Relaxed surfaces of S2InAg (P63mc)

Miller indices refer to the conventional cell with roughly a = 3.8 Å, c = 13.8 Å. A slab's termination, or an adsorbate's site, needn't be the most stable one. Unless it was free, the lattice is the bulk crystal's, which may come from another functional.

A (10-10) slab (8 Ag, 8 In and 16 S atoms), relaxed in r2SCAN with the first 12 atoms held:
32
Lattice="3.8085 0 0 0 13.8002 0 0 0 27.5931" pbc="T T F"
In 0 1.35 11.598
S 0 9.826 11.598
S 1.904 2.926 12.697
In 1.904 8.25 12.697
S 0 0 13.797
Ag 0 4.469 13.797
S 0 6.9 13.797
Ag 0 11.369 13.797
In 1.904 1.35 14.896
S 1.904 9.826 14.896
S 0 2.926 15.995
In 0 8.25 15.995
S 3.461 0.234 6.99
Ag 2.965 11.785 7.626
S 2.151 9.57 8.129
In 1.601 1.088 8.405
S 0.046 2.821 9.447
In 0.122 8.416 9.462
Ag 1.829 11.246 10.179
S 1.944 6.899 10.375
Ag 1.607 4.492 10.484
S 1.867 13.655 10.601
S 1.867 6.755 16.993
Ag 1.61 11.391 17.107
S 1.944 -0.001 17.218
Ag 1.828 4.346 17.414
In 0.122 1.516 18.131
S 0.046 9.722 18.146
In 1.601 7.989 19.189
S 2.151 2.671 19.464
Ag 2.967 4.886 19.965
S 3.46 7.135 20.603

A (10-10) slab (16 Ag, 16 In and 32 S atoms), relaxed in r2SCAN with the first 20 atoms held:
64
Lattice="7.6171 0 0 0 13.8002 0 0 0 26.4937" pbc="T T F"
In 0 1.35 11.598
In 3.809 1.35 11.598
S 0 9.826 11.598
S 3.809 9.826 11.598
S 1.904 2.926 12.697
S 5.713 2.926 12.697
In 1.904 8.25 12.697
In 5.713 8.25 12.697
S 0 0 13.797
S 3.809 0 13.797
Ag 0 4.469 13.797
Ag 3.809 4.469 13.797
S 0 6.9 13.797
S 3.809 6.9 13.797
Ag 0 11.369 13.797
Ag 3.809 11.369 13.797
In 1.904 1.35 14.896
In 5.713 1.35 14.896
S 1.904 9.826 14.896
S 5.713 9.826 14.896
S 3.687 0.044 6.921
S 7.521 0.084 6.956
S 4.594 6.896 7.148
S 6.708 6.848 7.155
Ag 0.145 11.621 7.848
Ag 3.655 11.591 7.843
S 1.862 9.701 8.169
In 5.599 0.925 8.264
In 1.834 0.997 8.282
Ag 4.092 4.878 8.318
Ag 7.19 4.854 8.377
S 5.686 10.033 8.357
S 3.902 2.708 9.24
S 0.168 2.754 9.312
In 3.865 8.345 9.27
In 7.532 8.324 9.251
Ag 1.892 11.264 10.236
Ag 1.737 4.504 10.431
S 1.903 6.94 10.359
S 5.702 6.936 10.548
Ag 5.719 11.362 10.475
S 1.907 13.705 10.566
S 5.711 13.761 10.588
Ag 5.475 4.542 10.816
S 3.822 2.953 15.838
S 7.606 2.952 15.834
In 3.9 8.207 16.016
In 7.521 8.204 16.017
Ag 1.925 11.821 16.2
Ag 5.725 11.656 16.533
S 1.905 0.131 17.248
S 5.713 0.134 17.217
S 5.709 6.857 17.157
S 1.903 7.072 17.283
Ag 5.699 4.481 17.498
In 3.816 1.756 18.12
In 7.603 1.761 18.119
Ag 1.903 4.839 18.138
S 4.101 10.01 18.137
S 7.315 10.001 18.146
In 1.901 9.316 18.494
S 1.901 2.814 19.397
S 5.708 2.852 19.361
In 5.702 8.153 19.644

A (21-30) slab (18 Ag, 18 In and 36 S atoms), relaxed in r2SCAN with the first 28 atoms held:
72
Lattice="10.0764 0 0 0 13.8002 0 0 0 25.6197" pbc="T T F"
S 9.357 0 10.94
Ag 9.357 4.469 10.94
S 9.357 6.9 10.94
Ag 9.357 11.369 10.94
In 1.439 1.35 11.355
S 1.439 9.826 11.355
S 3.599 2.926 11.771
In 3.599 8.25 11.771
S 5.758 0 12.187
Ag 5.758 4.469 12.187
S 5.758 6.9 12.187
Ag 5.758 11.369 12.187
In 7.917 1.35 12.602
S 7.917 9.826 12.602
S 0 2.926 13.018
In 0 8.25 13.018
S 2.159 0 13.433
Ag 2.159 4.469 13.433
S 2.159 6.9 13.433
Ag 2.159 11.369 13.433
In 4.318 1.35 13.849
S 4.318 9.826 13.849
S 6.478 2.926 14.264
In 6.478 8.25 14.264
S 8.637 0 14.68
Ag 8.637 4.469 14.68
S 8.637 6.9 14.68
Ag 8.637 11.369 14.68
S 0.173 0.201 6.944
S 2.291 9.39 7.472
S 4.156 2.671 7.935
In 2.097 1.346 7.973
Ag 9.82 11.861 8.023
S 6.402 7.016 8.195
S 6.622 13.796 8.226
In 4.252 8.175 8.359
In 8.726 1.193 8.801
S 8.786 9.776 8.763
Ag 2.577 11.366 8.892
S 0.565 2.888 9.326
Ag 6.292 4.891 9.316
In 0.771 8.413 9.346
Ag 6.859 11.618 9.262
Ag 3.306 4.402 9.469
S 2.762 6.748 9.8
S 2.915 13.586 9.789
In 5.137 1.214 9.897
S 5.148 9.844 10.108
S 7.147 2.892 10.401
In 7.197 8.205 10.403
In 0.72 1.305 15.216
S 0.77 9.792 15.218
S 2.769 2.944 15.512
In 2.78 8.115 15.723
S 5.002 6.686 15.83
S 5.155 13.648 15.819
Ag 4.611 11.302 16.151
In 7.146 1.513 16.273
S 7.352 9.788 16.294
Ag 1.625 11.792 16.304
Ag 1.058 4.718 16.358
Ag 5.34 4.466 16.728
In 9.267 8.093 16.819
S 9.208 2.875 16.856
In 3.665 1.275 17.261
S 1.516 0.116 17.424
S 1.295 6.896 17.394
Ag 8.174 4.961 17.596
In 5.82 8.246 17.646
S 3.762 9.572 17.685
S 5.626 2.49 18.148
S 7.744 7.101 18.675

A (11-20) slab (12 Ag, 12 In and 24 S atoms), relaxed in r2SCAN with the first 16 atoms held:
48
Lattice="6.5966 0 0 0 13.8002 0 0 0 23.9213" pbc="T T F"
S 0 0 11.009
In 2.199 1.35 11.009
S 4.398 2.926 11.009
Ag 0 4.469 11.009
S 0 6.9 11.009
In 4.398 8.25 11.009
S 2.199 9.826 11.009
Ag 0 11.369 11.009
S 3.298 0 12.913
In 5.497 1.35 12.913
S 1.099 2.926 12.913
Ag 3.298 4.469 12.913
S 3.298 6.9 12.913
In 1.099 8.25 12.913
S 5.497 9.826 12.913
Ag 3.298 11.369 12.913
S 0.197 0.057 6.902
S 6.4 6.958 6.902
S 4.216 2.645 7.086
S 2.38 9.545 7.086
In 2.227 1.278 7.487
In 4.37 8.178 7.487
Ag 6.497 4.862 8.061
Ag 0.099 11.762 8.061
Ag 3.631 4.393 8.721
Ag 2.966 11.293 8.721
In 5.532 1.253 8.891
In 1.065 8.153 8.891
S 0.963 2.906 9.063
S 5.633 9.806 9.063
S 3.228 6.735 9.213
S 3.369 13.635 9.213
S 6.526 6.735 14.709
S 0.071 13.635 14.709
S 4.261 2.906 14.858
S 2.335 9.806 14.858
In 2.234 1.253 15.03
In 4.363 8.153 15.03
Ag 0.333 4.393 15.2
Ag 6.264 11.293 15.2
Ag 3.199 4.862 15.861
Ag 3.397 11.762 15.861
In 5.525 1.278 16.434
In 1.072 8.178 16.434
S 0.918 2.645 16.836
S 5.678 9.545 16.836
S 3.495 0.057 17.02
S 3.102 6.958 17.02

A (11-21) slab (12 Ag, 12 In and 24 S atoms), relaxed in r2SCAN with the first 18 atoms held:
48
Lattice="6.5966 0 0 3.2983 13.931 0 0 0 25.5075" pbc="T T F"
S 2.199 9.213 10.762
Ag 6.597 10.741 10.973
S 6.597 13.15 11.305
In 5.497 0.557 11.49
S 1.099 2.118 11.705
Ag 3.298 3.646 11.916
S 3.298 6.055 12.248
In 7.696 7.392 12.433
S 5.497 8.953 12.648
Ag 3.298 10.481 12.859
S 3.298 12.89 13.192
In 2.199 0.296 13.376
S 4.398 1.857 13.592
Ag 6.597 3.385 13.802
S 6.597 5.794 14.135
In 4.398 7.132 14.319
S 2.199 8.693 14.535
Ag 6.597 10.221 14.746
S 6.741 13.756 7.286
S 0.864 2.391 7.762
In 5.475 0.98 7.97
Ag 6.584 11.542 8.166
S 3.237 6.787 8.274
S 5.766 9.327 8.523
In 7.721 7.854 8.907
Ag 3.26 4.514 9.075
In 2.181 0.803 9.42
S 3.366 13.249 9.474
Ag 6.919 3.901 9.641
S 4.235 2.384 9.753
Ag 3.958 10.895 9.889
S 6.532 6.202 10.357
In 4.363 7.594 10.506
S 6.659 12.585 14.995
S 0.92 1.57 15.517
In 8.83 13.832 15.532
S 3.163 5.394 15.866
Ag 3.65 3.057 16.203
S 5.552 8.448 16.292
In 7.672 6.932 16.426
Ag 6.585 3.47 16.743
In 5.491 13.724 16.933
Ag 3.398 10.024 17.182
S 3.473 12.439 17.338
S 4.194 1.072 17.498
In 4.367 6.627 17.716
S 6.424 5.396 18.166
S 2.465 8.017 18.33
